Relaxed structures from a DFT study of a vacancy of O at the head-to-tail 90° domain wall on (101) in tetragonal PbTiO3

They can include metastable forms and reference structures, such as a clean host or a free molecule. Learned potentials proposed many of the starting structures, and made any amorphous part.

The defect with the wall at one place (O155Pb52Ti52, charge +2), relaxed in r2SCAN+rVV10:
259
Lattice="5.7218 7.7498 0 -5.7218 7.7498 0 3.1135 -0.0001 37.0891" pbc="T T T"
O 1.302 1.938 0.423
O 1.302 5.813 0.423
O 1.302 9.688 0.423
O 1.301 13.563 0.422
O -1.556 5.813 0.482
O 4.166 5.813 0.484
O -1.556 9.688 0.483
O 4.166 9.688 0.483
O -0.103 3.876 1.85
O -0.103 7.751 1.85
O 5.62 7.751 1.85
O -0.101 11.625 1.85
Ti -0.295 1.938 2.087
Ti -0.296 5.813 2.087
Ti -0.295 9.688 2.087
Ti -0.295 13.563 2.086
Pb 2.468 3.876 2.203
Pb -3.253 7.752 2.202
Pb 2.467 7.75 2.203
Pb 2.469 11.625 2.202
O 1.246 1.939 3.28
O -1.612 5.813 3.295
O 1.245 5.813 3.281
O 4.114 5.813 3.299
O -1.61 9.69 3.297
O 1.246 9.687 3.28
O 4.112 9.686 3.297
O 1.248 13.563 3.276
O 2.565 3.877 4.701
O 2.565 7.75 4.701
O -3.156 7.752 4.7
O 2.566 11.624 4.7
Ti -3.419 5.813 4.936
Ti 2.297 5.813 4.943
Ti -3.422 9.689 4.941
Ti 2.3 9.687 4.941
Pb -0.68 3.873 5.03
Pb 5.04 7.749 5.029
Pb -0.68 7.753 5.03
Pb -0.682 11.627 5.029
O 1.004 1.938 6.143
O -1.851 5.813 6.13
O 1.002 5.813 6.145
O 3.864 5.813 6.141
O -1.854 9.689 6.136
O 1.004 9.689 6.143
O 3.868 9.688 6.136
O 1.006 13.563 6.137
O -0.539 3.874 7.564
O -0.539 7.752 7.564
O 5.183 7.751 7.566
O -0.539 11.625 7.566
Ti -0.815 5.813 7.781
Ti 4.899 5.813 7.79
Ti -0.82 9.693 7.789
Ti 4.901 9.684 7.788
Pb 1.919 3.879 7.886
Pb 1.919 7.747 7.886
Pb -3.801 7.751 7.866
Pb 1.92 11.625 7.866
O 0.765 1.948 8.988
O -2.107 5.813 8.986
O 0.77 5.813 8.989
O 3.626 5.813 9.019
O -2.108 9.69 9.002
O 0.765 9.679 8.988
O 3.614 9.687 9.002
O 0.769 13.563 8.967
O 2.088 3.879 10.43
O 2.088 7.747 10.43
O -3.642 7.756 10.404
O 2.08 11.621 10.404
Ti 1.815 1.931 10.619
Ti 1.803 5.813 10.643
Ti 1.814 9.695 10.62
Ti 1.791 13.563 10.609
Pb -1.178 3.859 10.689
Pb -1.178 7.768 10.689
Pb 4.543 7.726 10.757
Pb -1.178 11.65 10.757
O -2.342 5.813 11.796
O 0.508 5.813 11.846
O -2.326 9.695 11.838
O 3.396 9.681 11.838
O 0.513 13.563 11.824
O 0.534 1.965 11.856
O 3.379 5.813 11.887
O 0.534 9.661 11.856
O -1.007 3.887 13.229
O -1.007 7.74 13.229
O 4.708 7.758 13.298
O -1.014 11.618 13.298
Ti -1.334 5.813 13.4
Pb 1.469 3.782 13.47
Pb 1.469 7.843 13.47
Ti -1.267 9.673 13.475
Ti 4.455 9.703 13.475
Ti 4.417 5.813 13.557
Pb -4.263 7.727 13.592
Pb 1.459 11.649 13.592
O -2.604 5.813 14.633
O 0.327 2.009 14.683
O 0.257 5.813 14.668
O 0.327 9.617 14.683
O -2.568 9.699 14.69
O 3.154 9.677 14.69
O 0.304 13.563 14.663
O 3.166 5.813 14.826
Ti 1.312 5.813 16.103
O -4.116 7.76 16.066
O 1.606 11.616 16.066
O 1.774 3.955 16.212
O 1.774 7.671 16.211
Ti 1.507 1.969 16.337
Ti 1.507 9.657 16.337
Ti 1.43 13.563 16.348
Pb -1.536 7.725 16.439
Pb 4.351 7.911 16.36
Pb -1.371 11.465 16.36
Pb 4.185 11.651 16.439
O 0.121 1.936 17.511
O -2.768 5.813 17.462
O 0.146 5.813 17.516
O 5.75 5.813 17.512
O -2.705 9.649 17.464
O 0.121 9.69 17.511
O 3.017 9.727 17.464
O 4.334 3.933 18.816
O 4.334 7.693 18.816
O -1.31 7.759 18.905
O 4.412 11.617 18.905
Ti -1.102 5.813 19.175
Ti 4.677 5.813 19.244
Ti -1.147 9.701 19.158
Ti 4.575 9.674 19.158
Pb 1.791 3.833 19.331
Pb -3.848 7.756 19.33
Pb 1.791 7.793 19.331
Pb 1.873 11.619 19.33
O 3.052 1.956 20.327
O 3.047 5.813 20.271
O 0.185 9.723 20.323
O 3.052 9.669 20.327
O 5.907 9.653 20.323
O 3.08 13.563 20.344
O 0.208 5.813 20.359
O 5.971 5.813 20.41
O 1.742 3.87 21.74
O 1.742 7.756 21.74
O 7.502 7.756 21.769
O 1.78 11.62 21.769
Ti 1.978 5.813 22.023
Ti 1.988 1.934 22.068
Ti 1.988 9.691 22.068
Ti 1.999 13.563 22.063
Pb -0.77 3.881 22.189
Pb -0.77 7.745 22.189
Pb 4.956 7.761 22.213
Pb -0.765 11.614 22.213
O 3.317 1.954 23.217
O 0.445 5.813 23.207
O 3.307 5.813 23.174
O 6.179 5.813 23.232
O 0.445 9.69 23.218
O 3.317 9.672 23.217
O 6.166 9.686 23.218
O 3.325 13.563 23.221
O 4.859 3.878 24.641
O 4.859 7.748 24.641
O -0.864 7.752 24.637
O 4.858 11.623 24.637
Ti -0.627 5.813 24.922
Ti 5.107 5.813 24.934
Ti -0.627 9.685 24.935
Ti 5.095 9.691 24.935
Pb 2.344 3.882 25.061
Pb -3.376 7.749 25.066
Pb 2.344 7.744 25.061
Pb 2.346 11.627 25.066
O 3.541 1.939 26.09
O 0.689 5.813 26.089
O 3.538 5.813 26.082
O 6.416 5.813 26.105
O 0.69 9.686 26.098
O 3.541 9.686 26.09
O 6.412 9.689 26.098
O 3.541 13.563 26.088
O 2.231 3.876 27.511
O 2.231 7.749 27.512
O 7.954 7.751 27.515
O 2.233 11.625 27.515
Ti 2.472 1.939 27.795
Ti 2.473 5.813 27.793
Ti 2.472 9.687 27.795
Ti 2.472 13.563 27.796
Pb -0.277 3.877 27.922
Pb -0.277 7.749 27.922
Pb 5.446 7.752 27.925
Pb -0.276 11.624 27.925
O 3.785 1.94 28.967
O 0.914 5.813 28.959
O 3.786 5.813 28.964
O 6.637 5.813 28.964
O 0.913 9.687 28.962
O 3.785 9.686 28.967
O 6.635 9.689 28.962
O 3.786 13.563 28.967
O 5.322 3.875 30.385
O -0.401 7.75 30.384
O 5.321 7.75 30.385
O 5.321 11.626 30.384
Ti -0.156 5.813 30.656
Ti 5.568 5.813 30.658
Ti -0.155 9.687 30.657
Ti 5.567 9.688 30.657
Pb 2.823 3.876 30.776
Pb -2.899 7.751 30.776
Pb 2.823 7.75 30.776
Pb 2.823 11.625 30.776
O 4.001 1.938 31.828
O 1.154 5.813 31.834
O 4.001 5.813 31.827
O 6.877 5.813 31.836
O 1.154 9.687 31.835
O 4.001 9.688 31.828
O 6.876 9.689 31.835
O 4.001 13.563 31.827
O 2.683 3.876 33.251
O 2.683 7.75 33.251
O 8.405 7.751 33.251
O 2.683 11.625 33.251
Ti 2.923 1.938 33.514
Ti 2.923 5.813 33.514
Ti 2.923 9.688 33.514
Ti 2.923 13.563 33.513
Pb 0.19 3.876 33.622
Pb 0.19 7.75 33.622
Pb 5.912 7.751 33.622
Pb 0.19 11.625 33.622
O 4.231 1.938 34.704
O 1.357 5.813 34.685
O 4.231 5.813 34.704
O 7.079 5.813 34.686
O 1.357 9.688 34.685
O 4.231 9.688 34.704
O 7.079 9.688 34.685
O 4.232 13.563 34.704
O 5.744 3.876 36.096
O 0.022 7.751 36.096
O 5.744 7.75 36.096
O 5.744 11.625 36.096
Pb 3.197 3.876 36.44
Ti 0.209 5.813 36.364
Ti 5.931 5.813 36.365
Pb -2.524 7.751 36.44
Pb 3.197 7.75 36.44
Ti 0.209 9.688 36.365
Ti 5.931 9.688 36.365
Pb 3.198 11.625 36.44

The defect with the wall at one place (O155Pb52Ti52, charge +2), relaxed in r2SCAN+rVV10:
259
Lattice="5.7218 7.7498 0 -5.7218 7.7498 0 2.8701 -0.0001 37.0891" pbc="T T T"
O 1.326 1.938 0.421
O 1.326 5.813 0.421
O 1.326 9.688 0.421
O 1.326 13.563 0.42
O -1.529 5.813 0.479
O 4.192 5.813 0.481
O -1.529 9.688 0.48
O 4.193 9.688 0.48
O -0.076 3.876 1.847
O -0.076 7.751 1.847
O 5.647 7.75 1.847
O -0.075 11.625 1.847
Ti -0.27 1.937 2.087
Ti -0.27 5.813 2.087
Ti -0.27 9.688 2.087
Ti -0.269 13.563 2.087
Pb 2.492 3.876 2.205
Pb 2.492 7.75 2.205
Pb -3.228 7.751 2.204
Pb 2.494 11.624 2.204
O 1.272 1.939 3.277
O -1.586 5.813 3.293
O 1.271 5.813 3.279
O 4.14 5.813 3.297
O -1.584 9.69 3.295
O 1.272 9.687 3.277
O 4.138 9.686 3.295
O 1.273 13.563 3.275
O 2.589 3.877 4.7
O 2.589 7.749 4.699
O -3.131 7.752 4.697
O 2.591 11.624 4.697
Ti -3.395 5.813 4.937
Ti 2.322 5.813 4.944
Ti -3.397 9.688 4.942
Ti 2.325 9.687 4.942
Pb -0.655 3.872 5.031
Pb 5.065 7.748 5.032
Pb -0.655 7.754 5.031
Pb -0.657 11.627 5.032
O 1.028 1.937 6.143
O -1.827 5.813 6.125
O 1.025 5.813 6.143
O 3.888 5.813 6.139
O -1.83 9.689 6.134
O 1.028 9.689 6.143
O 3.892 9.687 6.134
O 1.03 13.563 6.137
O -0.52 3.874 7.561
O -0.52 7.752 7.562
O 5.202 7.75 7.565
O -0.52 11.625 7.565
Ti -0.801 1.934 7.79
Ti -0.795 5.813 7.78
Ti -0.801 9.692 7.79
Ti -0.804 13.563 7.794
Pb 1.939 3.877 7.888
Pb -3.782 7.75 7.872
Pb 1.939 7.749 7.888
Pb 1.94 11.626 7.872
O 0.782 1.948 8.989
O -2.09 5.813 8.98
O 0.787 5.813 8.987
O 3.642 5.813 9.019
O -2.091 9.69 9
O 0.781 9.678 8.989
O 3.63 9.686 9
O 0.784 13.563 8.971
O 2.103 3.879 10.43
O 2.103 7.747 10.429
O -3.629 7.756 10.406
O 2.093 11.62 10.406
Ti 1.826 1.931 10.625
Ti 1.818 5.813 10.64
Ti 1.826 9.695 10.625
Ti 1.804 13.563 10.617
Pb -1.165 3.862 10.691
Pb -1.165 7.764 10.691
Pb 4.557 7.727 10.76
Pb -1.165 11.649 10.76
O -2.326 5.813 11.788
O 0.524 5.813 11.842
O -2.313 9.698 11.835
O 3.409 9.678 11.835
O 0.531 13.563 11.837
O 0.548 1.965 11.861
O 3.393 5.813 11.886
O 0.548 9.662 11.861
O -1.001 3.884 13.225
O -1.001 7.742 13.225
O 4.719 7.758 13.303
O -1.003 11.618 13.303
Ti -1.332 5.813 13.406
Pb 1.463 3.795 13.479
Pb 1.463 7.831 13.48
Ti -1.269 9.672 13.475
Ti 4.453 9.704 13.475
Ti 4.415 5.813 13.558
Pb -4.265 7.723 13.609
Pb 1.457 11.653 13.609
O -2.605 5.813 14.626
O 0.329 2.015 14.694
O 0.247 5.813 14.66
O 0.329 9.611 14.694
O -2.565 9.7 14.686
O 3.157 9.676 14.686
O 0.301 13.563 14.686
O 3.162 5.813 14.815
Ti 1.254 5.813 16.135
O -4.132 7.757 16.091
O 1.59 11.62 16.092
O 1.756 3.961 16.235
O 1.756 7.665 16.235
Ti 1.425 1.964 16.351
Pb 4.243 7.909 16.362
Ti 1.425 9.662 16.351
Pb -1.479 11.467 16.362
Ti 1.347 13.563 16.384
Pb -1.621 7.72 16.451
Pb 4.1 11.656 16.451
O 0.087 1.933 17.53
O -2.798 5.813 17.493
O 0.107 5.813 17.525
O -2.732 9.649 17.474
O 0.087 9.693 17.53
O 2.99 9.726 17.474
O -0.019 13.563 17.547
O 4.209 3.949 18.807
O 4.209 7.678 18.807
O -1.407 7.764 18.917
O 4.314 11.613 18.917
Ti -1.39 5.813 19.192
Ti -1.409 9.712 19.167
Ti 4.312 9.663 19.167
Pb 1.425 3.87 19.315
Ti 4.458 5.813 19.274
Pb -4.169 7.799 19.34
Pb 1.425 7.756 19.315
Pb 1.553 11.576 19.34
O 2.865 1.949 20.336
O 0.023 5.813 20.338
O 2.857 5.813 20.285
O 5.729 9.625 20.308
O 2.865 9.677 20.336
O 0.007 9.751 20.308
O 5.783 5.813 20.427
O 2.894 13.563 20.365
O 1.492 3.868 21.729
O 1.491 7.758 21.729
O 7.267 7.754 21.759
O 1.545 11.621 21.759
Ti 1.704 5.813 22.009
Ti 1.705 1.941 22.059
Ti 1.705 9.685 22.059
Ti 1.716 13.563 22.068
Pb -1.066 3.886 22.185
Pb -1.066 7.74 22.185
Pb 4.655 7.769 22.212
Pb -1.067 11.607 22.212
O 3.048 1.962 23.206
O 0.179 5.813 23.195
O 3.04 5.813 23.166
O 5.922 5.813 23.234
O 0.18 9.695 23.211
O 3.048 9.664 23.206
O 5.902 9.681 23.211
O 3.063 13.563 23.218
O 4.59 3.879 24.631
O 4.59 7.747 24.631
O -1.132 7.754 24.624
O 4.589 11.622 24.624
Ti -0.9 5.813 24.911
Ti 4.835 5.813 24.93
Ti -0.9 9.686 24.929
Ti 4.822 9.69 24.929
Pb 2.066 3.884 25.054
Pb 2.066 7.742 25.054
Pb -3.651 7.751 25.061
Pb 2.07 11.626 25.061
O 3.273 1.94 26.081
O 0.419 5.813 26.076
O 3.271 5.813 26.075
O 6.146 5.813 26.1
O 0.421 9.686 26.088
O 3.273 9.686 26.081
O 6.143 9.69 26.088
O 3.274 13.563 26.079
O 1.969 3.877 27.504
O 1.97 7.749 27.504
O 7.694 7.752 27.507
O 1.972 11.624 27.507
Ti 2.213 1.94 27.791
Ti 2.215 5.813 27.789
Ti 2.213 9.686 27.791
Ti 2.214 13.563 27.79
Pb -0.537 3.878 27.919
Pb -0.537 7.748 27.919
Pb 5.186 7.752 27.924
Pb -0.535 11.624 27.924
O 3.528 1.94 28.96
O 0.657 5.813 28.951
O 3.529 5.813 28.958
O 6.381 5.813 28.957
O 0.657 9.687 28.954
O 3.528 9.686 28.959
O 6.379 9.689 28.954
O 3.529 13.563 28.959
O 5.075 3.876 30.381
O -0.648 7.75 30.379
O 5.075 7.751 30.381
O 5.074 11.626 30.379
Ti -0.399 5.813 30.654
Ti 5.324 5.813 30.656
Ti -0.399 9.687 30.655
Ti 5.323 9.689 30.655
Pb 2.579 3.876 30.776
Pb -3.143 7.751 30.775
Pb 2.579 7.75 30.776
Pb 2.579 11.625 30.775
O 3.76 1.938 31.823
O 0.913 5.813 31.828
O 3.76 5.813 31.823
O 6.636 5.813 31.831
O 0.913 9.687 31.829
O 3.76 9.688 31.823
O 6.635 9.689 31.829
O 3.76 13.563 31.822
O 2.451 3.876 33.248
O 2.451 7.75 33.248
O 8.173 7.751 33.248
O 2.451 11.625 33.248
Ti 2.694 1.938 33.514
Ti 2.694 5.813 33.514
Ti 2.694 9.688 33.514
Ti 2.693 13.563 33.513
Pb -0.04 3.876 33.623
Pb -0.04 7.75 33.623
Pb 5.681 7.751 33.623
Pb -0.04 11.625 33.623
O 4.005 1.938 34.7
O 1.13 5.813 34.682
O 4.005 5.813 34.7
O 6.852 5.813 34.683
O 1.13 9.688 34.682
O 4.005 9.688 34.7
O 6.852 9.688 34.682
O 4.005 13.563 34.699
O 5.524 3.876 36.094
O -0.198 7.751 36.094
O 5.524 7.75 36.094
O 5.524 11.625 36.094
Pb 2.975 3.875 36.442
Ti -0.011 5.813 36.365
Ti 5.711 5.813 36.366
Pb -2.746 7.75 36.441
Pb 2.975 7.75 36.442
Ti -0.011 9.688 36.366
Ti 5.711 9.688 36.366
Pb 2.976 11.625 36.441

The defect with the wall at one place (O155Pb52Ti52, charge +2), relaxed in r2SCAN+rVV10:
259
Lattice="5.7218 7.7498 0 -5.7218 7.7498 0 2.6089 -0.0001 37.0891" pbc="T T T"
O 1.315 1.938 0.418
O 1.315 5.813 0.419
O 1.315 9.688 0.418
O 1.315 13.563 0.417
O -1.54 5.813 0.476
O 4.181 5.813 0.478
O -1.54 9.688 0.477
O 4.182 9.688 0.477
O -0.088 3.876 1.844
O -0.088 7.751 1.844
O 5.635 7.75 1.844
O -0.087 11.626 1.844
Ti -0.28 1.937 2.085
Ti -0.28 5.813 2.085
Ti -0.28 9.688 2.085
Ti -0.279 13.563 2.084
Pb 2.484 3.876 2.204
Pb -3.237 7.751 2.201
Pb 2.484 7.75 2.204
Pb 2.485 11.624 2.201
O 1.261 1.939 3.275
O -1.598 5.813 3.289
O 1.26 5.813 3.275
O 4.128 5.813 3.294
O -1.596 9.69 3.292
O 1.261 9.687 3.275
O 4.126 9.686 3.292
O 1.262 13.563 3.272
O 2.579 3.877 4.696
O 2.579 7.75 4.696
O -3.142 7.752 4.694
O 2.58 11.624 4.694
Ti -3.404 5.813 4.934
Ti 2.312 5.813 4.941
Ti -3.407 9.688 4.939
Ti 2.315 9.688 4.939
Pb -0.664 3.872 5.029
Pb 5.055 7.748 5.03
Pb -0.664 7.754 5.029
Pb -0.666 11.627 5.03
O 1.018 1.937 6.139
O -1.837 5.813 6.122
O 1.014 5.813 6.139
O 3.877 5.813 6.137
O -1.84 9.689 6.13
O 1.018 9.689 6.139
O 3.882 9.687 6.13
O 1.02 13.563 6.134
O -0.529 3.873 7.557
O -0.529 7.753 7.557
O 5.192 7.75 7.561
O -0.53 11.626 7.561
Ti -0.81 1.934 7.787
Ti -0.803 5.813 7.776
Ti -0.81 9.692 7.787
Ti -0.813 13.563 7.792
Pb 1.931 3.876 7.884
Pb -3.791 7.749 7.869
Pb 1.931 7.75 7.884
Pb 1.931 11.627 7.87
O 0.773 1.947 8.984
O -2.098 5.813 8.977
O 0.779 5.813 8.981
O 3.632 5.813 9.016
O -2.1 9.689 8.996
O 0.773 9.679 8.984
O 3.621 9.687 8.996
O 0.774 13.563 8.969
O 2.094 3.879 10.425
O 2.093 7.748 10.425
O -3.638 7.755 10.402
O 2.084 11.621 10.402
Ti 1.817 1.931 10.621
Ti 1.81 5.813 10.633
Ti 1.817 9.696 10.621
Ti 1.795 13.563 10.617
Pb -1.174 3.863 10.689
Pb -1.174 7.762 10.689
Pb 4.55 7.728 10.759
Pb -1.172 11.648 10.759
O -2.336 5.813 11.786
O 0.515 5.813 11.834
O -2.323 9.698 11.833
O 3.398 9.677 11.833
O 0.522 13.563 11.836
O 0.539 1.962 11.855
O 3.382 5.813 11.885
O 0.539 9.664 11.856
O -1.008 3.883 13.219
O -1.008 7.743 13.219
O 4.709 7.756 13.3
O -1.013 11.619 13.3
Ti -1.336 5.813 13.405
Pb 1.456 3.795 13.47
Pb 1.456 7.831 13.471
Ti -1.279 9.672 13.472
Ti 4.443 9.704 13.472
Ti 4.405 5.813 13.555
Pb -4.27 7.721 13.612
Pb 1.452 11.655 13.612
O -2.606 5.813 14.627
O 0.245 5.813 14.645
O 0.322 2.009 14.688
O 0.322 9.617 14.688
O -2.571 9.691 14.684
O 3.151 9.685 14.684
O 0.29 13.563 14.689
O 3.154 5.813 14.816
Ti 1.261 5.813 16.117
O -4.142 7.751 16.097
O 1.58 11.625 16.098
O 1.748 3.95 16.222
O 1.747 7.676 16.222
Ti 1.405 1.97 16.339
Ti 1.405 9.656 16.339
Pb 4.229 7.911 16.373
Pb -1.493 11.465 16.372
Ti 1.31 13.563 16.389
Pb -1.644 3.914 16.463
Pb -1.644 7.711 16.462
O 0.08 1.936 17.518
O -2.812 5.813 17.519
O 0.129 5.813 17.506
O -2.743 9.644 17.482
O 0.08 9.691 17.518
O 2.978 9.731 17.483
O -0.051 13.563 17.537
O 4.151 3.953 18.81
O 4.152 7.673 18.81
O -1.456 3.866 18.933
O -1.456 7.76 18.934
Ti -1.611 5.813 19.221
Ti -1.608 9.712 19.187
Ti 4.114 9.664 19.187
Pb 1.142 3.902 19.292
Ti 4.285 5.813 19.314
Pb 1.143 7.724 19.292
Pb 6.994 7.832 19.346
Pb 1.272 11.544 19.346
O -0.098 5.813 20.334
O 2.742 5.814 20.319
O 5.604 9.611 20.312
O -0.118 9.766 20.312
O 2.733 1.935 20.354
O 5.649 5.813 20.443
O 2.734 9.691 20.355
O 2.762 13.563 20.405
O 1.294 3.866 21.734
O 1.293 7.761 21.734
O 7.075 7.751 21.766
O 1.354 11.625 21.766
Ti 1.44 5.813 22.013
Ti 1.437 1.944 22.06
Ti 1.437 9.682 22.061
Ti 1.455 13.563 22.086
Pb 4.349 3.856 22.223
Pb -1.359 7.74 22.195
Pb 4.349 7.77 22.223
Pb 4.362 11.636 22.195
O 2.811 1.965 23.202
O -0.057 5.813 23.2
O 2.803 5.813 23.171
O 5.689 5.813 23.249
O -0.057 9.698 23.218
O 2.811 9.661 23.202
O 5.665 9.679 23.218
O 2.833 13.563 23.23
O 4.333 3.879 24.63
O 4.333 7.747 24.63
O -1.387 7.756 24.622
O 4.335 11.62 24.622
Ti -1.171 5.813 24.911
Ti 4.566 5.813 24.934
Ti -1.168 9.686 24.93
Ti 4.554 9.69 24.93
Pb 1.791 3.886 25.054
Pb 1.791 7.74 25.054
Pb -3.925 7.753 25.061
Pb 1.797 11.623 25.061
O 3.012 1.939 26.082
O 0.155 5.813 26.073
O 3.008 5.813 26.078
O 5.882 5.813 26.102
O 0.158 9.688 26.088
O 3.012 9.687 26.082
O 5.879 9.688 26.088
O 3.014 13.563 26.082
O 1.705 3.877 27.503
O 1.705 7.749 27.503
O 7.429 7.752 27.506
O 1.708 11.624 27.506
Ti 1.947 1.94 27.792
Ti 1.949 5.813 27.791
Ti 1.947 9.686 27.792
Ti 1.947 13.563 27.791
Pb -0.804 3.878 27.92
Pb -0.804 7.748 27.92
Pb 4.92 7.752 27.925
Pb -0.802 11.624 27.925
O 3.263 1.94 28.959
O 0.391 5.813 28.951
O 3.264 5.813 28.958
O 6.116 5.813 28.958
O 0.392 9.687 28.955
O 3.263 9.686 28.959
O 6.114 9.689 28.955
O 3.264 13.563 28.959
O 4.81 3.875 30.381
O -0.913 7.75 30.378
O 4.81 7.751 30.381
O 4.808 11.626 30.378
Ti -0.666 5.813 30.655
Ti 5.058 5.813 30.657
Ti -0.666 9.687 30.656
Ti 5.056 9.689 30.656
Pb 2.312 3.875 30.777
Pb -3.41 7.751 30.776
Pb 2.312 7.75 30.777
Pb 2.312 11.625 30.776
O 3.494 1.938 31.822
O 0.647 5.813 31.827
O 3.494 5.813 31.822
O 6.37 5.813 31.831
O 0.647 9.687 31.829
O 3.494 9.688 31.822
O 6.369 9.689 31.829
O 3.494 13.563 31.822
O 2.184 3.876 33.247
O 2.184 7.75 33.247
O 7.905 7.75 33.247
O 2.183 11.625 33.247
Ti 2.424 1.938 33.513
Ti 2.425 5.813 33.513
Ti 2.424 9.688 33.513
Ti 2.424 13.563 33.513
Pb -0.31 3.876 33.622
Pb -0.31 7.75 33.622
Pb 5.412 7.75 33.623
Pb -0.31 11.625 33.623
O 3.737 1.938 34.699
O 0.861 5.813 34.68
O 3.737 5.813 34.699
O 6.583 5.813 34.681
O 0.861 9.688 34.681
O 3.737 9.688 34.699
O 6.583 9.688 34.681
O 3.737 13.563 34.698
O 5.253 3.876 36.092
O -0.469 7.75 36.091
O 5.253 7.75 36.092
O 5.253 11.625 36.091
Pb 2.702 3.875 36.441
Ti -0.283 5.813 36.363
Ti 5.439 5.813 36.364
Pb -3.019 7.75 36.44
Pb 2.702 7.75 36.441
Ti -0.283 9.688 36.364
Ti 5.439 9.688 36.364
Pb 2.703 11.625 36.44
